Relaxed structures: Pnma K2SO4(001) on P21/m ZrSe3(001)

1 cell of K2SO4(001) on 2 of ZrSe3(001), with [010] along [100]; the film is strained by +2.0% and −4.5% in the plane and +1.2% along its normal. The learned potential PET-MAD placed the film on the substrate, for up to three pairs of terminations. DFT then relaxed up to 6 Å on each side of the interface, with the rest of the substrate held and the rest of the film rigid, and the same atoms of each slab alone.

The interface (16 K, 32 O, 8 S, 36 Se and 12 Zr atoms), relaxed in r2SCAN+rVV10:
104
Lattice="0 5.4177 0 -7.522 0 0 0 0 60.48" pbc="T T F"
Se -6.589 2.155 6.844
Se -2.828 2.155 6.844
Se -6.58 5.232 6.819
Se -2.819 5.232 6.819
Zr -4.704 0.978 8.464
Zr -0.943 0.978 8.464
Se -4.701 3.69 9.451
Se -0.94 3.69 9.451
Se -6.583 0.977 10.447
Se -2.822 0.977 10.447
Zr -6.582 3.688 11.433
Zr -2.821 3.688 11.433
Se -4.701 2.49 13.037
Se -0.94 2.49 13.037
Se -4.701 4.844 13.095
Se -0.94 4.844 13.095
Se -6.582 1.056 16.274
Se -2.821 1.056 16.274
Se -6.582 3.41 16.331
Se -2.821 3.41 16.331
Zr -4.701 2.211 17.936
Zr -0.94 2.211 17.936
Se -4.701 4.924 18.908
Se -0.94 4.924 18.908
Se -6.582 2.209 19.924
Se -2.821 2.209 19.924
Zr -6.582 4.922 20.897
Zr -2.821 4.922 20.897
Se -4.701 3.724 22.501
Se -0.94 3.724 22.501
Se -4.701 0.66 22.559
Se -0.94 0.66 22.559
Se -6.582 2.29 25.738
Se -2.821 2.29 25.738
Se -6.582 4.644 25.795
Se -2.821 4.644 25.795
Zr -4.701 3.445 27.4
Zr -0.94 3.445 27.4
Se -4.7 0.739 28.367
Se -0.939 0.739 28.381
Se -6.58 3.445 29.39
Se -2.822 3.445 29.39
Zr -6.567 0.738 30.362
Zr -2.832 0.738 30.365
Se -4.703 1.912 31.988
Se -0.935 1.913 32.012
Se -4.703 4.979 31.987
Se -0.935 4.977 32.009
K -2.876 3.446 34.753
O -4.974 1.949 35.233
O -4.974 4.943 35.233
O -2.889 0.737 35.58
K -7.512 0.737 35.656
S -4.362 0.737 35.821
O -0.543 3.446 35.913
O -4.644 0.737 37.286
S -0.833 3.446 37.368
K -5.09 3.446 37.599
O -2.297 3.446 37.605
O -0.228 2.24 37.987
O -0.228 4.652 37.988
K -2.421 0.736 38.635
K -6.223 0.737 39.624
O -4.019 2.232 40.173
O -4.033 4.648 40.169
K -1.299 3.455 40.703
S -4.566 3.44 40.837
O -6.043 3.459 40.759
O -1.004 0.746 41.028
O -4.108 3.432 42.25
S -0.554 0.746 42.444
O -6.6 0.734 42.53
K -3.825 0.727 42.577
O -1.108 1.957 43.096
O -1.089 4.96 43.115
K -6.414 3.45 43.644
K -2.651 3.449 44.657
O -4.865 1.957 45.2
O -4.847 4.959 45.187
K -0.064 0.729 45.722
O -2.838 0.732 45.779
S -4.315 0.747 45.858
O -0.349 3.436 46.05
O -4.771 0.75 47.272
S -0.805 3.44 47.464
O -2.282 3.455 47.542
K -5.062 3.458 47.597
O -0.255 2.23 48.123
O -0.273 4.646 48.135
K -2.461 0.737 48.67
K -6.188 0.739 49.681
O -3.986 2.244 50.308
O -3.989 4.655 50.309
O -6.053 3.446 50.703
K -1.31 3.446 50.731
S -4.59 3.448 50.932
O -0.885 0.736 51.062
O -4.289 3.449 52.387
S -0.563 0.738 52.521
K -3.675 0.741 52.609
O -6.606 0.739 52.717
O -1.158 1.949 53.122
O -1.158 4.946 53.125
K -6.617 3.447 53.605

The strained slab of Pnma K2SO4(001) alone (16 K, 32 O and 8 S atoms), relaxed in r2SCAN+rVV10:
56
Lattice="0 5.4177 0 -7.522 0 0 0 0 32" pbc="T T F"
K -2.838 3.445 6.544
O -4.901 1.947 7.029
O -4.902 4.944 7.025
O -2.828 0.737 7.434
K -7.421 0.739 7.541
S -4.307 0.735 7.63
O -0.511 3.446 7.764
O -4.631 0.733 9.089
S -0.814 3.446 9.219
K -5.057 3.443 9.417
O -2.277 3.444 9.447
O -0.21 2.242 9.844
O -0.214 4.652 9.842
K -2.412 0.736 10.47
K -6.207 0.734 11.479
O -4.005 2.23 12.024
O -4.019 4.646 12.019
O -6.029 3.457 12.609
K -1.285 3.453 12.554
S -4.552 3.438 12.687
O -0.989 0.744 12.878
O -4.094 3.43 14.101
S -0.54 0.744 14.294
O -6.586 0.732 14.38
K -3.811 0.726 14.427
O -1.094 1.956 14.947
O -1.075 4.958 14.966
K -6.4 3.449 15.495
K -2.637 3.447 16.507
O -4.833 4.957 17.037
O -4.851 1.955 17.051
O -2.824 0.73 17.63
K -0.049 0.727 17.572
S -4.3 0.745 17.709
O -0.334 3.434 17.9
O -4.757 0.748 19.123
S -0.791 3.438 19.314
K -5.048 3.456 19.447
O -2.268 3.453 19.392
O -0.241 2.228 19.974
O -0.259 4.644 19.985
K -2.447 0.735 20.521
K -6.174 0.737 21.531
O -3.971 2.243 22.159
O -3.975 4.654 22.16
O -6.039 3.445 22.553
K -1.296 3.444 22.582
S -4.575 3.447 22.782
O -0.871 0.735 22.912
O -4.275 3.447 24.237
S -0.549 0.736 24.371
K -3.661 0.739 24.46
O -6.592 0.737 24.567
O -1.143 1.948 24.972
O -1.144 4.944 24.975
K -6.602 3.446 25.456
